Relaxed structures from a DFT study of an O vacancy in a stack of monoclinic HfO2(010) between W(110) electrodes with 5.6 more O per nm²

They can include metastable forms and reference structures, such as a clean host or a free molecule. Learned potentials proposed many of the starting structures, and made any amorphous part.

A periodic cell (Hf56O123W75, net moment 1 μB), relaxed in r2SCAN:
254
Lattice="10.59 0 0 -1.6816 10.0883 0 -0.566 0.2273 30.3975" pbc="T T T"
W 2.513 0.909 0.044
W 5.686 6.9 0.003
W 10.464 0.093 0.117
W 2.665 3.534 0.065
W 0.265 5.523 0.085
W 3.065 8.848 0.073
W 6.397 0.482 2.14
W 4.451 7.888 2.146
W 9.102 1.153 2.217
W 3.959 2.498 2.228
W 6.655 3.168 2.167
W 9.356 3.834 2.211
W 1.454 4.507 2.245
W 4.188 5.192 2.192
W 6.888 5.859 2.174
W -1.006 6.54 2.205
W 1.695 7.19 2.249
W 7.159 8.551 2.187
W -0.722 9.223 2.249
W 1.992 9.884 2.2
W 1.215 1.833 2.259
W 5.164 1.486 4.393
W 7.866 2.152 4.435
W 2.702 3.5 4.436
W 5.425 4.17 4.416
W 8.135 4.849 4.449
W 2.965 6.191 4.414
W 5.67 6.858 4.421
W 8.382 7.532 4.45
W 3.223 8.889 4.415
W 5.925 9.547 4.428
W 10.315 0.136 4.464
W 2.427 0.809 4.451
W -0.028 2.834 4.456
W 0.238 5.512 4.492
W 0.494 8.205 4.455
W 3.912 2.475 6.618
W 4.183 5.152 6.637
W 2.031 9.887 6.625
W 6.383 0.453 6.677
W 9.102 1.147 6.705
W 1.207 1.815 6.659
W 6.643 3.17 6.652
W 9.348 3.834 6.741
W 1.454 4.493 6.671
W 6.911 5.843 6.66
W 1.753 7.2 6.676
W 4.437 7.852 6.666
W 7.15 8.542 6.689
W -0.747 9.194 6.716
W -1.001 6.508 6.763
W 2.42 0.767 8.823
W 5.139 1.539 8.82
W 5.328 4.175 8.772
W 2.92 6.061 8.848
W 5.598 6.894 8.786
W 0.624 8.249 8.754
W 5.859 9.597 8.829
W 10.327 0.153 8.884
W 7.765 2.13 8.903
W 2.671 3.376 8.897
W 0.375 5.499 8.947
W -0.004 2.845 8.963
W 8.045 4.807 8.987
W 8.218 7.497 9.019
W 3.181 8.829 8.975
O -0.46 7.158 10.123
O 4.903 8.321 10.201
O -0.753 4.488 10.313
O 4.714 5.709 10.443
O 8.191 8.945 10.526
O 7.82 0.742 10.614
O 7.804 3.382 10.629
O -0.262 1.52 10.659
O 1.835 5.864 10.683
O 7.693 6.22 10.722
O 5.086 0.897 10.767
O 2.079 8.492 10.775
O 2.411 0.642 10.856
O 3.077 3.329 10.921
Hf 6.542 2.069 11.59
Hf 1.45 2.214 11.622
Hf 5.966 7.141 11.659
Hf 0.732 7.245 11.797
Hf 9.34 0.108 12.015
Hf 3.196 4.978 12.045
Hf 8.438 4.811 12.053
Hf 2.24 10.093 12.146
O 6.682 3.871 12.732
O 6.036 8.913 12.656
O 1.456 3.944 12.761
O 0.646 8.902 12.904
O -0.691 6.242 12.989
O 4.633 6.325 13.032
O 0.132 1.292 13.156
O 5.394 1.276 13.226
O 8.018 1.341 13.175
O 7.242 6.28 13.225
O 1.983 6.353 13.245
O 2.734 1.352 13.285
O 9.383 3.824 13.546
O 3.319 8.88 13.487
O 8.54 8.937 13.509
O 4.066 3.9 13.586
Hf 0.51 4.914 14.233
Hf 5.81 4.919 14.235
Hf 5.003 9.953 14.166
Hf -0.362 10.009 14.265
Hf 8.51 7.227 14.633
Hf 9.344 2.132 14.683
Hf 4.066 2.162 14.704
Hf 3.247 7.226 14.683
O 0.495 3.19 15.348
O -0.357 8.242 15.338
O 5.006 8.239 15.302
O 5.802 3.211 15.364
O 7.93 0.742 15.696
O -0.873 5.809 15.747
O 1.783 5.802 15.713
O 7.08 5.803 15.724
O 5.293 0.744 15.809
O -0.024 0.751 15.814
O 2.632 0.753 15.756
O 4.439 5.821 15.782
O 3.138 3.198 16.187
O 8.444 3.19 16.165
O 2.328 8.249 16.163
O 7.605 8.244 16.157
Hf 1.4 2.146 16.846
Hf 6.709 2.127 16.826
Hf 0.56 7.193 16.809
Hf 5.882 7.192 16.818
Hf 3.142 4.93 17.241
Hf 8.443 4.938 17.241
Hf 2.308 9.989 17.265
Hf 7.601 9.973 17.279
O 1.407 3.889 17.929
O 6.716 3.876 17.926
O 0.561 8.933 17.909
O 5.847 8.916 17.951
O 0.124 1.273 18.316
O 5.424 1.267 18.318
O -0.716 6.327 18.282
O 1.935 6.321 18.341
O 4.573 6.344 18.31
O 2.771 1.286 18.386
O 8.068 1.273 18.38
O 7.229 6.325 18.378
O 4.065 3.899 18.747
O 9.357 3.895 18.746
O 3.155 8.941 18.83
O 8.514 8.926 18.768
Hf 0.493 4.945 19.407
Hf 5.816 4.912 19.425
Hf -0.326 9.972 19.422
Hf 4.947 9.986 19.445
Hf 3.257 7.146 19.774
Hf 4.046 2.16 19.852
Hf 9.346 2.158 19.86
Hf 8.51 7.191 19.857
O 0.488 3.218 20.509
O 5.79 3.188 20.521
O -0.297 8.238 20.517
O 4.855 8.272 20.595
O 1.799 5.974 20.846
O 2.637 0.743 20.889
O 7.916 0.749 20.9
O 4.442 5.8 20.949
O 7.075 5.82 20.886
O -0.022 0.775 20.991
O 5.264 0.763 20.993
O -0.861 5.796 20.962
O 3.104 3.218 21.288
O 8.415 3.2 21.322
O 7.599 8.26 21.337
Hf 1.391 2.142 22.012
Hf 6.708 2.14 22.035
Hf 5.876 7.21 22.031
Hf 0.519 7.16 22.052
Hf 3.159 4.944 22.42
Hf 8.436 4.929 22.455
Hf 7.607 9.982 22.487
Hf 2.328 10.068 22.494
O 1.409 3.903 23.043
O 6.709 3.875 23.109
O 0.629 8.924 23.09
O 5.895 8.927 23.16
O 0.13 1.239 23.542
O 2.778 1.31 23.484
O 5.417 1.284 23.525
O -0.728 6.333 23.471
O 4.597 6.341 23.468
O 1.951 6.363 23.455
O 8.059 1.275 23.564
O 7.24 6.335 23.552
O 3.256 8.898 23.843
O 4.069 3.903 23.853
O 9.341 3.853 23.874
O 8.516 8.897 23.96
Hf 0.496 4.912 24.557
Hf 5.813 4.965 24.58
Hf -0.341 9.907 24.592
Hf 4.941 9.954 24.66
Hf 3.971 2.21 25.041
Hf 3.253 7.173 25.026
Hf 9.268 2.15 25.097
Hf 8.508 7.185 25.131
O 0.39 3.211 25.638
O 5.62 3.322 25.753
O 4.929 8.248 25.78
O -0.385 8.267 25.814
O 2.548 0.774 25.935
O 1.851 5.78 25.905
O 7.135 5.772 26.045
O 7.822 0.769 26.099
O -0.808 5.781 26.058
O 4.487 5.813 26.124
O 5.178 0.896 26.27
O 2.927 3.234 26.36
O 8.192 3.263 26.367
O 2.257 8.33 26.354
O -0.199 0.854 26.482
O 7.497 8.267 26.562
Hf 0.771 7.015 27.144
Hf 5.949 6.997 27.221
Hf 1.194 2.344 27.32
Hf 6.556 2.352 27.267
Hf 2.03 10.01 27.445
Hf 3.486 4.722 27.707
Hf 8.828 4.785 27.713
Hf 7.346 9.955 27.691
O -0.537 3.177 28.28
O 2.31 1.056 28.433
O 2.427 6.367 28.384
O 4.796 3.049 28.532
O 1.898 3.812 28.497
O -0.246 5.941 28.477
O 7.482 1.065 28.634
O 7.641 6.354 28.637
O 0.996 8.576 28.578
O 7.286 3.722 28.706
O 5.056 5.789 28.686
O 5.744 8.484 28.652
O -1.816 9.014 29.017
O 3.372 10.258 29.022
W -0.535 2.993 30.28
W -0.094 8.481 30.332
W 5.446 9.81 30.28
W 4.604 1.784 30.354
W 7.437 2.36 30.386
W 4.83 4.401 30.357
W 7.583 5.049 30.379
W 2.383 6.433 30.392
W 7.864 7.676 30.373

A periodic cell (Hf56O123W75), relaxed in r2SCAN:
254
Lattice="10.59 0 0 -1.6816 10.0883 0 -0.566 0.2273 30.3975" pbc="T T T"
W 2.515 0.906 0.042
W 5.683 6.889 -0.001
W 10.464 0.089 0.126
W 2.667 3.527 0.063
W 0.265 5.518 0.086
W 3.063 8.842 0.068
W 6.401 0.478 2.138
W 4.451 7.883 2.145
W 9.105 1.152 2.218
W 3.962 2.494 2.227
W 6.658 3.164 2.163
W 9.359 3.831 2.21
W 1.457 4.503 2.246
W 4.191 5.186 2.192
W 6.891 5.855 2.169
W -1.004 6.538 2.204
W 1.696 7.186 2.247
W 7.158 8.546 2.184
W -0.721 9.221 2.248
W 1.994 9.88 2.199
W 1.218 1.83 2.262
W 2.431 0.807 4.45
W 5.168 1.484 4.392
W 7.87 2.15 4.434
W 2.706 3.498 4.436
W 5.429 4.168 4.414
W 8.138 4.848 4.448
W 2.969 6.188 4.414
W 5.674 6.855 4.42
W 8.386 7.531 4.448
W 3.227 8.887 4.414
W 5.928 9.545 4.427
W 10.318 0.134 4.464
W -0.025 2.832 4.457
W 0.241 5.51 4.491
W 0.499 8.202 4.455
W 3.917 2.474 6.617
W 4.187 5.151 6.636
W 2.036 9.885 6.624
W 6.388 0.451 6.677
W 9.105 1.146 6.708
W 1.211 1.814 6.658
W 6.648 3.168 6.651
W 9.352 3.834 6.74
W 1.458 4.493 6.672
W 6.916 5.842 6.658
W 1.757 7.199 6.676
W 4.442 7.85 6.667
W 7.158 8.542 6.69
W -0.742 9.194 6.714
W -0.997 6.508 6.762
W 2.423 0.768 8.825
W 5.144 1.538 8.82
W 5.33 4.177 8.771
W 5.607 6.895 8.782
W 0.63 8.251 8.757
W 5.86 9.597 8.833
W 10.337 0.156 8.886
W 7.762 2.135 8.906
W 2.672 3.374 8.897
W 2.928 6.06 8.852
W -0.003 2.85 8.961
W 8.052 4.804 8.99
W 0.382 5.502 8.951
W 8.225 7.497 9.015
W 3.188 8.825 8.974
O -0.458 7.159 10.12
O 4.911 8.316 10.2
O -0.754 4.488 10.306
O 4.713 5.703 10.408
O 8.19 8.952 10.512
O 7.823 0.744 10.603
O 7.804 3.383 10.63
O -0.258 1.521 10.653
O 1.833 5.869 10.675
O 7.685 6.22 10.711
O 2.415 0.652 10.847
O 5.091 0.916 10.77
O 2.077 8.499 10.762
O 3.07 3.334 10.914
Hf 6.554 2.069 11.614
Hf 1.448 2.214 11.636
Hf 5.963 7.143 11.677
Hf 0.73 7.25 11.806
Hf 9.343 0.105 12.022
Hf 8.434 4.819 12.062
Hf 3.185 4.973 12.056
Hf 2.243 10.101 12.149
O 6.677 3.88 12.728
O 6.038 8.914 12.652
O 1.449 3.951 12.758
O 0.645 8.912 12.895
O -0.692 6.241 12.976
O 4.627 6.323 13.009
O 0.132 1.293 13.152
O 5.392 1.282 13.227
O 8.017 1.342 13.163
O 7.239 6.285 13.221
O 1.979 6.356 13.244
O 2.733 1.358 13.277
O 9.38 3.824 13.54
O 3.318 8.883 13.475
O 8.541 8.938 13.5
O 4.06 3.901 13.58
Hf 0.504 4.921 14.247
Hf 5.801 4.925 14.247
Hf 4.995 9.958 14.181
Hf -0.363 10.012 14.276
Hf 8.504 7.234 14.648
Hf 9.343 2.138 14.692
Hf 4.058 2.173 14.719
Hf 3.235 7.235 14.693
O 0.493 3.195 15.344
O -0.358 8.244 15.335
O 4.998 8.24 15.295
O 5.801 3.214 15.357
O 2.631 0.767 15.747
O 7.93 0.751 15.685
O -0.88 5.811 15.738
O 1.776 5.812 15.719
O 7.073 5.807 15.721
O 5.294 0.747 15.801
O -0.023 0.757 15.807
O 4.427 5.824 15.756
O 3.144 3.218 16.193
O 8.442 3.198 16.16
O 7.606 8.248 16.152
O 2.319 8.261 16.154
Hf 6.71 2.136 16.834
Hf 0.559 7.194 16.826
Hf 5.867 7.186 16.833
Hf 1.41 2.16 16.858
Hf 8.438 4.941 17.254
Hf 3.148 4.963 17.276
Hf 2.312 9.996 17.27
Hf 7.604 9.973 17.28
O 1.41 3.902 17.927
O 6.71 3.883 17.926
O 0.561 8.939 17.905
O 5.849 8.928 17.927
O 0.128 1.274 18.313
O 5.425 1.282 18.309
O -0.726 6.324 18.275
O 4.584 6.322 18.28
O 2.774 1.29 18.378
O 8.069 1.276 18.373
O 1.927 6.348 18.37
O 7.225 6.331 18.375
O 9.35 3.884 18.74
O 4.054 3.892 18.754
O 8.504 8.928 18.764
O 3.175 8.951 18.8
Hf 0.487 4.938 19.415
Hf 5.786 4.933 19.419
Hf -0.327 9.971 19.423
Hf 4.951 9.988 19.433
Hf 4.048 2.157 19.86
Hf 9.348 2.156 19.866
Hf 3.169 7.233 19.897
Hf 8.498 7.191 19.863
O 0.489 3.2 20.507
O 5.779 3.2 20.529
O -0.332 8.233 20.505
O 4.891 8.271 20.56
O 2.632 0.744 20.876
O 7.919 0.75 20.899
O -0.873 5.791 20.946
O 7.06 5.82 20.887
O 1.779 5.869 20.856
O -0.022 0.763 20.997
O 5.271 0.757 20.977
O 4.417 5.825 20.955
O 3.108 3.207 21.3
O 8.417 3.2 21.324
O 7.592 8.256 21.347
Hf 1.406 2.127 22.015
Hf 6.701 2.139 22.028
Hf 0.573 7.185 21.998
Hf 5.861 7.208 22.022
Hf 3.154 4.94 22.418
Hf 8.444 4.939 22.446
Hf 2.33 9.957 22.431
Hf 7.605 9.979 22.483
O 1.419 3.874 23.062
O 6.72 3.872 23.113
O 0.609 8.906 23.095
O 5.883 8.925 23.155
O 0.131 1.237 23.55
O 2.782 1.262 23.476
O 5.436 1.268 23.521
O -0.72 6.337 23.476
O 1.951 6.328 23.488
O 4.6 6.334 23.482
O 8.067 1.27 23.565
O 7.24 6.335 23.552
O 4.085 3.889 23.847
O 9.349 3.856 23.87
O 3.25 8.898 23.891
O 8.509 8.904 23.975
Hf 0.504 4.929 24.535
Hf 5.821 4.955 24.569
Hf -0.328 9.903 24.57
Hf 4.942 9.95 24.647
Hf 3.983 2.182 24.997
Hf 3.258 7.16 25.028
Hf 9.28 2.159 25.076
Hf 8.524 7.175 25.111
O 0.394 3.219 25.637
O 5.629 3.311 25.75
O 4.936 8.242 25.798
O -0.376 8.266 25.822
O 2.538 0.779 25.945
O 1.858 5.767 25.933
O 7.145 5.771 26.049
O 7.821 0.774 26.102
O -0.798 5.78 26.069
O 4.496 5.803 26.129
O 5.177 0.892 26.278
O 2.951 3.221 26.348
O 8.204 3.261 26.369
O 2.263 8.318 26.378
O -0.197 0.866 26.497
O 7.499 8.267 26.567
Hf 0.769 7.013 27.137
Hf 6.569 2.342 27.244
Hf 5.952 6.994 27.209
Hf 1.225 2.34 27.279
Hf 2.031 10.009 27.433
Hf 3.49 4.713 27.688
Hf 8.84 4.78 27.705
Hf 7.359 9.96 27.663
O -0.522 3.171 28.288
O 2.307 1.046 28.444
O 2.431 6.353 28.398
O 4.798 3.047 28.55
O 1.912 3.792 28.495
O -0.241 5.941 28.487
O 7.49 1.056 28.638
O 7.653 6.345 28.645
O 1.012 8.57 28.604
O 7.295 3.711 28.709
O 5.059 5.779 28.687
O 5.759 8.454 28.692
O -1.816 9.023 29.015
O 3.375 10.251 29.023
W -0.528 2.991 30.271
W -0.1 8.478 30.331
W 5.443 9.809 30.281
W 4.608 1.773 30.351
W 7.447 2.353 30.377
W 4.833 4.393 30.352
W 7.588 5.044 30.375
W 2.39 6.424 30.387
W 7.866 7.672 30.361

A periodic cell (Hf56O123W75, net moment 1 μB), relaxed in HSE06:
254
Lattice="10.59 0 0 -1.6816 10.0883 0 -0.566 0.2273 30.3975" pbc="T T T"
W 8.02 2.143 0.001
W 2.948 6.205 0
W 5.689 6.909 0.015
W 10.474 0.097 0.13
W 2.524 0.924 0.052
W 2.675 3.536 0.078
W 0.274 5.537 0.099
W 3.058 8.86 0.082
W 6.4 0.494 2.145
W 4.458 7.896 2.148
W 9.108 1.163 2.22
W 3.966 2.509 2.24
W 6.661 3.179 2.174
W 9.362 3.847 2.221
W 1.458 4.515 2.248
W 4.193 5.203 2.198
W 6.895 5.87 2.18
W -0.997 6.55 2.209
W 7.168 8.562 2.191
W 1.999 9.89 2.206
W 1.222 1.84 2.267
W 1.704 7.2 2.258
W -0.713 9.235 2.258
W 5.17 1.497 4.395
W 7.872 2.163 4.438
W 2.71 3.51 4.438
W 5.434 4.183 4.422
W 8.144 4.861 4.45
W 2.972 6.201 4.416
W 5.68 6.871 4.423
W 3.229 8.902 4.42
W 5.93 9.558 4.431
W 10.323 0.145 4.466
W 2.432 0.821 4.457
W -0.021 2.845 4.456
W 0.248 5.525 4.499
W 8.388 7.542 4.451
W 0.502 8.213 4.459
W 3.921 2.491 6.618
W 6.653 3.185 6.644
W 4.191 5.166 6.636
W 2.041 9.894 6.633
W 6.386 0.463 6.68
W 9.117 1.154 6.7
W 1.217 1.822 6.652
W 9.359 3.842 6.736
W 1.46 4.502 6.669
W 6.917 5.855 6.662
W 1.765 7.218 6.692
W 4.432 7.865 6.67
W 7.158 8.554 6.684
W -0.74 9.2 6.719
W -0.995 6.517 6.761
W 2.425 0.786 8.801
W 5.155 1.571 8.801
W 5.331 4.195 8.779
W 2.923 6.086 8.838
W 5.582 6.915 8.76
W 0.649 8.253 8.767
W 5.882 9.596 8.8
W 10.342 0.155 8.88
W 7.774 2.136 8.884
W 2.677 3.393 8.886
W 0.002 2.853 8.953
W 8.058 4.807 8.988
W 0.395 5.499 8.952
W 8.237 7.498 9.013
W 3.178 8.936 9.067
O -0.464 7.145 10.093
O 4.946 8.319 10.187
O -0.766 4.475 10.285
O 4.707 5.736 10.393
O 8.202 8.946 10.512
O 5.151 0.623 10.647
O 7.846 0.754 10.583
O -0.246 1.509 10.638
O 7.791 3.369 10.603
O 1.808 5.867 10.672
O 7.711 6.208 10.704
O 2.44 0.669 10.844
O 2.011 8.464 10.766
O 3.058 3.336 10.914
Hf 6.498 2.041 11.5
Hf 1.449 2.213 11.607
Hf 5.975 7.133 11.642
Hf 0.696 7.226 11.796
Hf 9.333 0.104 11.999
Hf 8.416 4.782 12.042
Hf 3.171 4.978 12.029
Hf 2.212 10.067 12.128
O 6.04 8.896 12.643
O 6.664 3.843 12.697
O 1.447 3.941 12.757
O 0.639 8.889 12.905
O -0.709 6.221 12.991
O 4.63 6.31 12.998
O 0.121 1.279 13.145
O 5.361 1.267 13.139
O 8.009 1.312 13.17
O 1.969 6.347 13.236
O 7.234 6.252 13.206
O 2.72 1.33 13.282
O 9.373 3.809 13.534
O 3.317 8.871 13.469
O 8.54 8.922 13.495
O 4.053 3.9 13.572
Hf 4.988 9.95 14.142
Hf 0.495 4.898 14.233
Hf 5.799 4.899 14.208
Hf -0.378 9.998 14.262
Hf 8.501 7.216 14.624
Hf 9.329 2.118 14.671
Hf 4.052 2.16 14.683
Hf 3.239 7.223 14.671
O 0.475 3.18 15.347
O 5.788 3.198 15.343
O -0.377 8.234 15.339
O 4.992 8.239 15.288
O 7.914 0.737 15.69
O -0.884 5.806 15.743
O 1.772 5.799 15.707
O 7.069 5.8 15.708
O -0.038 0.748 15.807
O 5.277 0.746 15.773
O 2.618 0.751 15.754
O 4.43 5.822 15.766
O 2.313 8.243 16.148
O 7.589 8.236 16.146
O 3.124 3.19 16.169
O 8.425 3.182 16.152
Hf 1.392 2.14 16.844
Hf 6.701 2.123 16.814
Hf 0.554 7.188 16.807
Hf 5.876 7.187 16.805
Hf 3.135 4.919 17.231
Hf 8.432 4.926 17.235
Hf 2.298 9.982 17.254
Hf 7.591 9.962 17.275
O 1.412 3.88 17.93
O 6.713 3.867 17.921
O 0.568 8.924 17.913
O 5.849 8.905 17.95
O 0.119 1.26 18.314
O 5.417 1.251 18.302
O -0.72 6.315 18.281
O 1.933 6.306 18.334
O 4.569 6.329 18.302
O 2.767 1.272 18.384
O 8.061 1.259 18.376
O 7.224 6.31 18.371
O 4.068 3.891 18.737
O 9.359 3.886 18.737
O 3.163 8.932 18.815
O 8.518 8.918 18.76
Hf 0.486 4.937 19.406
Hf 5.81 4.905 19.423
Hf -0.332 9.965 19.425
Hf 4.94 9.978 19.443
Hf 4.041 2.158 19.85
Hf 3.258 7.14 19.766
Hf 9.342 2.154 19.859
Hf 8.506 7.188 19.856
O 0.474 3.215 20.514
O 5.779 3.184 20.522
O -0.31 8.235 20.524
O 4.844 8.268 20.597
O 1.794 5.98 20.842
O 2.632 0.747 20.893
O 7.91 0.753 20.902
O 4.438 5.801 20.947
O 7.071 5.825 20.884
O -0.027 0.779 20.994
O 5.258 0.765 20.992
O -0.866 5.799 20.963
O 3.094 3.217 21.286
O 8.405 3.199 21.32
O 7.588 8.26 21.335
Hf 1.39 2.144 22.019
Hf 6.708 2.143 22.041
Hf 5.875 7.211 22.036
Hf 0.518 7.158 22.057
Hf 3.157 4.941 22.426
Hf 8.433 4.924 22.462
Hf 7.606 9.978 22.494
Hf 2.329 10.069 22.501
O 1.414 3.902 23.054
O 6.713 3.874 23.119
O 0.638 8.922 23.095
O 5.901 8.925 23.17
O 2.78 1.307 23.491
O 5.42 1.278 23.531
O -0.727 6.325 23.476
O 4.596 6.335 23.476
O 1.954 6.359 23.452
O 0.134 1.23 23.551
O 8.062 1.268 23.573
O 7.24 6.329 23.554
O 4.073 3.903 23.861
O 9.347 3.851 23.879
O 3.262 8.903 23.855
O 8.526 8.895 23.964
Hf 0.491 4.912 24.571
Hf 5.809 4.967 24.592
Hf -0.331 9.904 24.6
Hf 4.945 9.955 24.672
Hf 3.254 7.18 25.037
Hf 3.971 2.215 25.057
Hf 9.271 2.157 25.114
Hf 8.508 7.191 25.146
O 0.387 3.215 25.659
O 5.615 3.329 25.772
O -0.387 8.27 25.828
O 4.926 8.252 25.792
O 2.565 0.763 25.943
O 1.839 5.806 25.903
O 7.125 5.794 26.049
O 7.824 0.779 26.114
O -0.81 5.789 26.071
O 4.484 5.821 26.143
O 5.182 0.911 26.291
O 2.929 3.231 26.383
O 8.195 3.273 26.384
O 2.261 8.337 26.376
O -0.206 0.87 26.508
O 7.493 8.275 26.584
Hf 0.78 7.023 27.164
Hf 5.948 7.004 27.242
Hf 6.567 2.364 27.284
Hf 1.19 2.349 27.352
Hf 2.044 10.018 27.47
Hf 3.499 4.714 27.737
Hf 8.838 4.794 27.74
Hf 7.35 9.963 27.715
O -0.53 3.193 28.303
O 2.319 1.057 28.44
O 2.428 6.359 28.401
O 1.908 3.816 28.514
O -0.243 5.953 28.489
O 7.481 1.072 28.65
O 4.815 3.059 28.567
O 1.028 8.584 28.618
O 7.299 3.727 28.724
O 5.056 5.797 28.711
O 7.639 6.359 28.665
O 5.734 8.483 28.68
O -1.804 9.02 29.045
O 3.403 10.263 29.057
W -0.528 2.998 30.287
W -0.095 8.485 30.346
W 5.431 9.827 30.279
W 4.602 1.784 30.369
W 4.84 4.407 30.373
W 7.592 5.054 30.394
W 7.874 7.69 30.391
